Relaxed point defects in TiS2 (R-3m)

Each is one defect in a periodic cell, named by the atoms that it adds and removes. Nearby atoms may have rearranged, and its site needn't be the most stable one. Unless it was free, the lattice is the bulk crystal's, which may come from another functional.

One interstitial Se atom (S32SeTi16), loosely relaxed in r2SCAN+rVV10:
49
Lattice="6.8204 -3.9377 -6.3035 0 7.8755 -6.3035 6.8204 3.9377 6.3035" pbc="T T T"
S 6.787 -0.041 -7.761
S 5.07 2.948 -7.78
S 3.352 5.938 -7.805
S 6.862 5.885 -7.683
S 10.128 5.886 -7.667
S 8.482 3.038 -7.606
Ti 5.046 4.975 -6.453
Ti 6.744 1.886 -6.435
Ti 8.477 -1.019 -6.284
Ti 8.504 4.94 -6.041
S 8.501 0.977 -4.978
S 3.327 3.944 -4.965
S 5.063 6.901 -4.975
S 6.785 -1.988 -4.89
S 5.071 0.946 -4.945
S 10.5 3.776 -4.856
S 1.676 6.871 -4.938
S 11.911 6.888 -4.94
S 8.477 7.05 -4.904
Se 6.421 3.83 -4.719
S 8.716 4.089 -3.863
S 5.074 0.99 -1.47
S 8.496 1.017 -1.456
S 3.348 3.886 -1.481
S 5.076 6.907 -1.453
S 8.488 6.873 -1.464
S 6.782 9.882 -1.478
S 1.657 0.997 -1.429
S 11.905 0.989 -1.442
S 6.802 3.936 -1.389
S 10.208 3.928 -1.366
Ti 3.392 5.78 -0.155
Ti 6.775 -0.006 -0.083
Ti 10.19 0.007 -0.076
Ti 5.139 8.939 -0.108
Ti 8.511 8.858 -0.094
Ti 3.356 0.008 -0.033
Ti 13.617 0.009 -0.002
Ti 5.116 2.913 -0.043
Ti 11.883 2.922 -0.01
Ti 8.492 2.955 0.01
Ti 6.775 5.936 -0.016
Ti 10.171 5.92 -0.009
S 5.074 4.875 1.337
S 6.819 7.884 1.341
S 3.379 1.949 1.38
S 6.762 1.965 1.376
S 10.206 1.958 1.389
S 8.482 4.933 1.392

One interstitial Se atom (S32SeTi16, charge +2), loosely relaxed in r2SCAN+rVV10:
49
Lattice="6.8204 -3.9377 -6.3035 0 7.8755 -6.3035 6.8204 3.9377 6.3035" pbc="T T T"
Se 8.517 5.884 -9.453
S 6.786 0.006 -7.772
S 3.435 5.832 -7.753
S 5.117 2.943 -7.714
S 8.53 2.985 -7.642
S 6.873 5.917 -7.645
S 10.188 5.916 -7.642
Ti 3.414 7.789 -6.413
Ti 6.841 1.948 -6.309
Ti 5.067 4.831 -6.266
Ti 6.825 7.928 -6.2
Ti 10.238 7.925 -6.199
Ti 8.531 4.894 -6.096
S 6.871 -2.017 -4.971
S 8.531 0.91 -4.974
S 1.71 6.85 -4.977
S 5.115 0.951 -4.905
S 3.393 3.907 -4.898
S 5.1 6.847 -4.937
S 11.963 6.848 -4.931
S 6.786 3.886 -4.845
S 10.273 3.886 -4.843
S 8.53 6.896 -4.801
S 1.709 0.936 -1.51
S 3.452 3.946 -1.47
S 5.143 0.982 -1.38
S 11.919 0.983 -1.378
S 6.845 3.924 -1.417
S 10.215 3.924 -1.417
S 8.529 6.844 -1.429
S 5.122 6.882 -1.411
S 6.804 9.772 -1.449
S 8.531 0.983 -1.336
Ti 1.711 2.944 -0.215
Ti 8.528 8.816 -0.06
Ti 6.826 11.725 -0.107
Ti 5.165 2.995 -0.045
Ti 8.529 2.953 0.044
Ti 11.891 2.997 -0.044
Ti 3.401 5.887 -0.006
Ti 6.831 5.884 -0.009
Ti 10.227 5.883 -0.008
Ti 5.168 8.772 0.038
S 3.37 1.921 1.329
S 6.806 2.003 1.441
S 10.253 2.003 1.443
S 5.123 4.889 1.398
S 8.529 4.928 1.413
S 6.846 7.845 1.405

One interstitial Se atom (S32SeTi16, charge +2), relaxed in HSE06:
49
Lattice="6.8204 -3.9377 -6.3035 0 7.8755 -6.3035 6.8204 3.9377 6.3035" pbc="T T T"
Se 8.513 5.885 -9.453
S 6.792 0.001 -7.743
S 5.115 2.937 -7.704
S 3.43 5.836 -7.738
S 6.886 5.925 -7.66
S 10.176 5.925 -7.656
S 8.53 2.986 -7.642
Ti 3.414 7.784 -6.397
Ti 6.846 1.949 -6.309
Ti 5.066 4.825 -6.281
Ti 8.532 4.895 -6.124
S 6.883 -2.028 -4.957
S 8.531 0.91 -4.974
S 1.71 6.842 -4.979
S 5.111 6.838 -4.962
S 11.952 6.839 -4.956
S 5.115 0.957 -4.914
S 3.399 3.907 -4.91
S 6.791 3.893 -4.873
S 10.269 3.892 -4.87
S 8.529 6.892 -4.836
S 1.709 0.941 -1.477
S 5.133 0.993 -1.357
S 11.93 0.993 -1.354
S 3.448 3.941 -1.443
S 6.839 3.925 -1.404
S 10.221 3.925 -1.404
S 8.529 6.844 -1.42
S 5.123 6.877 -1.4
S 6.809 9.774 -1.434
S 8.531 0.991 -1.335
Ti 1.713 2.938 -0.185
Ti 8.528 8.815 -0.057
Ti 6.827 11.718 -0.091
Ti 5.164 3.002 -0.032
Ti 8.529 2.955 0.043
Ti 11.891 3.005 -0.031
Ti 3.397 5.887 -0.005
Ti 6.833 5.885 -0.007
Ti 10.225 5.884 -0.006
Ti 5.168 8.766 0.023
Ti 6.827 0.057 0.085
Ti 10.236 0.053 0.086
S 3.359 1.91 1.344
S 6.811 1.998 1.426
S 10.249 1.998 1.427
S 5.123 4.894 1.389
S 8.529 4.927 1.407
S 6.84 7.845 1.393

One interstitial Se atom (S32SeTi16), loosely relaxed in HSE06:
49
Lattice="6.8204 -3.9377 -6.3035 0 7.8755 -6.3035 6.8204 3.9377 6.3035" pbc="T T T"
S 5.067 2.945 -7.762
S 3.337 5.943 -7.794
S 6.782 -0.04 -7.732
S 6.858 5.886 -7.674
S 8.484 3.035 -7.568
S 10.128 5.884 -7.649
Ti 5.057 4.979 -6.455
Ti 6.731 1.89 -6.414
Ti 8.479 -1.021 -6.287
Ti 8.499 4.926 -6.011
S 8.502 0.976 -4.982
S 3.316 3.937 -4.977
S 1.677 6.871 -4.961
S 5.059 6.9 -4.987
S 11.916 6.895 -4.955
S 6.781 -1.984 -4.904
S 5.059 0.953 -4.944
S 10.526 3.766 -4.88
S 8.473 7.065 -4.906
Se 6.401 3.85 -4.734
S 8.755 4.083 -3.909
S 5.072 0.995 -1.456
S 3.35 3.875 -1.463
S 8.489 6.87 -1.463
S 6.788 9.892 -1.469
S 1.657 1.006 -1.429
S 8.493 1.018 -1.447
S 11.906 0.997 -1.424
S 6.804 3.934 -1.398
S 10.201 3.928 -1.369
S 5.077 6.91 -1.427
Ti 6.775 -0.015 -0.083
Ti 10.177 0.001 -0.076
Ti 3.393 5.761 -0.149
Ti 8.52 8.851 -0.094
Ti 5.148 8.956 -0.111
Ti 3.356 0.012 -0.036
Ti 13.616 0.02 -0.008
Ti 5.131 2.911 -0.038
Ti 8.492 2.95 0.005
Ti 11.87 2.928 -0.002
Ti 6.78 5.931 -0.026
Ti 10.163 5.918 -0.019
S 5.084 4.87 1.33
S 6.823 7.88 1.324
S 3.386 1.951 1.366
S 6.768 1.96 1.37
S 10.195 1.955 1.383
S 8.482 4.924 1.373

One interstitial Se atom (S32SeTi16, charge +1, atomic moments summing to 0.8 μB), relaxed in HSE06:
49
Lattice="6.8204 -3.9377 -6.3035 0 7.8755 -6.3035 6.8204 3.9377 6.3035" pbc="T T T"
Se 8.517 5.885 -9.454
S 6.796 0.003 -7.746
S 5.118 2.939 -7.71
S 3.428 5.84 -7.743
S 6.88 5.925 -7.664
S 10.181 5.925 -7.661
S 8.53 2.977 -7.648
Ti 3.411 7.781 -6.397
Ti 6.839 1.948 -6.309
Ti 5.065 4.826 -6.286
Ti 8.531 4.886 -6.14
S 6.878 -2.029 -4.951
S 8.531 0.918 -4.969
S 1.71 6.842 -4.975
S 5.111 6.839 -4.96
S 11.951 6.84 -4.954
S 5.117 0.956 -4.909
S 3.403 3.904 -4.908
S 6.794 3.89 -4.869
S 10.265 3.89 -4.867
S 8.53 6.888 -4.838
S 1.709 0.945 -1.474
S 5.131 0.992 -1.358
S 11.931 0.992 -1.355
S 3.444 3.943 -1.445
S 6.835 3.929 -1.406
S 10.224 3.928 -1.406
S 8.529 6.848 -1.419
S 5.121 6.879 -1.407
S 6.811 9.779 -1.439
S 8.531 0.99 -1.339
Ti 1.712 2.948 -0.169
Ti 6.829 11.715 -0.092
Ti 5.167 3.001 -0.028
Ti 8.529 2.958 0.036
Ti 11.889 3.003 -0.026
Ti 3.402 5.887 -0.005
Ti 6.833 5.886 -0.007
Ti 10.225 5.885 -0.007
Ti 5.17 8.767 0.019
Ti 8.528 8.812 -0.049
Ti 6.829 0.059 0.086
Ti 10.234 0.057 0.086
S 3.364 1.909 1.351
S 6.812 1.994 1.43
S 10.247 1.994 1.431
S 5.122 4.893 1.394
S 8.529 4.923 1.404
S 6.836 7.842 1.395
